Relaxed structures: I41/amd Mo2N(001) on P4/nmm TaMoN(001)

1 cell of Mo2N(001) on 2 of TaMoN(001), with [010] along [110]; the film is strained by +2.1% and +2.1% in the plane and −1.8% along its normal. The learned potential PET-MAD placed the film on the substrate, for up to three pairs of terminations. DFT then relaxed up to 6 Å on each side of the interface, with the rest of the substrate held and the rest of the film rigid, and the same atoms of each slab alone.

The interface (20 Mo, 14 N and 8 Ta atoms), relaxed in r2SCAN+rVV10:
42
Lattice="3.0719 3.0719 0 -3.0719 3.0719 0 0 0 40.32" pbc="T T F"
N -0.003 1.529 7.388
N -0.003 4.601 7.388
Ta -1.538 3.065 7.751
Ta 1.534 3.066 7.751
Mo -0.005 1.532 9.582
Mo -0.005 4.604 9.582
Mo -1.542 3.068 11.068
Mo 1.53 3.068 11.068
Ta 0 1.536 12.903
Ta 0 4.608 12.903
N -1.536 3.072 13.242
N 1.536 3.072 13.242
N 0 1.536 15.158
N 0 4.608 15.158
Ta -1.536 3.072 15.496
Ta 1.536 3.072 15.496
Mo 0.002 1.534 17.331
Mo 0.002 4.607 17.332
Mo -1.531 3.068 18.838
Mo 1.54 3.069 18.844
Ta 0 1.536 20.687
Ta 0.006 4.602 20.761
N -1.534 3.071 20.968
N 1.548 3.061 21.016
N 0.062 1.474 22.928
Mo -1.464 3 23.094
Mo 1.498 3.11 23.199
Mo -0.059 4.666 24.891
Mo -0.158 1.695 25.017
N -1.669 3.206 25.129
Mo 1.428 3.182 26.832
N -0.115 4.723 26.969
Mo -1.714 3.247 27.17
Mo -0.163 1.698 28.724
N 1.426 3.179 28.904
Mo -0.133 4.736 29.033
N -0.112 1.64 30.769
Mo -1.684 3.217 30.855
Mo 1.371 3.232 30.999
Mo -0.218 1.739 32.731
Mo -0.087 4.697 32.654
N -1.741 3.273 32.989

The strained slab of I41/amd Mo2N(001) alone (12 Mo and 6 N atoms), relaxed in r2SCAN+rVV10:
18
Lattice="3.0719 3.0719 0 -3.0719 3.0719 0 0 0 24" pbc="T T F"
N -0.12 1.661 6.94
Mo -1.649 3.203 7.183
Mo 1.426 3.183 7.313
Mo -0.11 4.726 8.915
Mo -0.119 1.636 9.068
N -1.646 3.168 9.159
Mo 1.424 3.18 10.9
N -0.108 4.71 11.024
Mo -1.643 3.185 11.211
Mo -0.113 1.648 12.783
N 1.475 3.129 12.963
Mo -0.084 4.686 13.092
N -0.063 1.59 14.828
Mo -1.635 3.167 14.914
Mo 1.42 3.183 15.058
Mo -0.037 4.647 16.713
Mo -0.168 1.689 16.79
N -1.692 3.223 17.048
